Relaxed crystal structures

Y3Ir2In3 (P-62m), relaxed in r2SCAN:
{"group": "P-62m", "cell": {"a": 7.552, "c": 3.707}, "sites": [["Y", "3f", 0.4207, 0, 0], ["Ir", "2d", "1/3", "2/3", 0.5], ["In", "3g", 0.7635, 0, 0.5]]}

IrIn3 (P42/mnm), relaxed in r2SCAN:
{"group": "P4_2/mnm", "cell": {"a": 7.037, "c": 7.265}, "sites": [["Ir", "4f", 0.342, 0.342, 0], ["In", "4c", 0, 0.5, 0], ["In", "8j", 0.15, 0.15, 0.2574]]}

RhIn3 (P42/mnm), relaxed in r2SCAN:
{"group": "P4_2/mnm", "cell": {"a": 7.027, "c": 7.19}, "sites": [["Rh", "4f", 0.3438, 0.3438, 0], ["In", "4c", 0, 0.5, 0], ["In", "8j", 0.1515, 0.1515, 0.258]]}

IrIn3 (Pnma), relaxed in r2SCAN:
{"group": "Pnma", "cell": {"a": 7.494, "b": 8.349, "c": 5.345}, "sites": [["Ir", "4c", 0.8719, 0.25, 0.9375], ["In", "4c", 0.0086, 0.25, 0.418], ["In", "8d", 0.1686, 0.0537, 0.8634]]}

MgNiIn2 (Cmcm), relaxed in r2SCAN:
{"group": "Cmcm", "cell": {"a": 4.061, "b": 9.692, "c": 7.781}, "sites": [["Mg", "4c", 0, 0.0627, 0.25], ["Ni", "4c", 0, 0.7759, 0.25], ["In", "8f", 0, 0.3555, 0.0539]]}

CoIrIn6 (Cmmm), relaxed in r2SCAN:
{"group": "Cmmm", "cell": {"a": 9.776, "b": 9.841, "c": 7.154}, "sites": [["Ir", "4g", 0.3444, 0, 0], ["Co", "4j", 0, 0.1566, 0.5], ["In", "4e", 0.25, 0.25, 0], ["In", "4f", 0.25, 0.25, 0.5], ["In", "8o", 0.1506, 0, 0.2692], ["In", "8n", 0, 0.3459, 0.2526]]}

RhIrIn6 (Cmmm), relaxed in r2SCAN:
{"group": "Cmmm", "cell": {"a": 9.95, "b": 9.941, "c": 7.227}, "sites": [["Ir", "4g", 0.3434, 0, 0], ["Rh", "4j", 0, 0.1574, 0.5], ["In", "4e", 0.25, 0.25, 0], ["In", "4f", 0.25, 0.25, 0.5], ["In", "8o", 0.1507, 0, 0.2601], ["In", "8n", 0, 0.3487, 0.2442]]}

RuIn2Sn (P42/mnm), relaxed in r2SCAN:
{"group": "P4_2/mnm", "cell": {"a": 6.928, "c": 7.478}, "sites": [["Ru", "4f", 0.3418, 0.3418, 0], ["Sn", "4c", 0, 0.5, 0], ["In", "8j", 0.1523, 0.1523, 0.2596]]}

IrIn3 (Cmcm), relaxed in r2SCAN:
{"group": "Cmcm", "cell": {"a": 3.998, "b": 9.612, "c": 8.708}, "sites": [["In", "4c", 0, 0.0589, 0.25], ["Ir", "4c", 0, 0.7706, 0.25], ["In", "8f", 0, 0.3552, 0.0503]]}

IrIn3 (I-4), relaxed in r2SCAN:
{"group": "I-4", "cell": {"a": 11.147, "c": 5.371}, "sites": [["In", "8g", 0.0781, 0.1176, 0.2507], ["In", "8g", 0.3667, 0.0328, 0.9747], ["In", "8g", 0.167, 0.2261, 0.7478], ["Ir", "8g", 0.289, 0.0519, 0.4803]]}
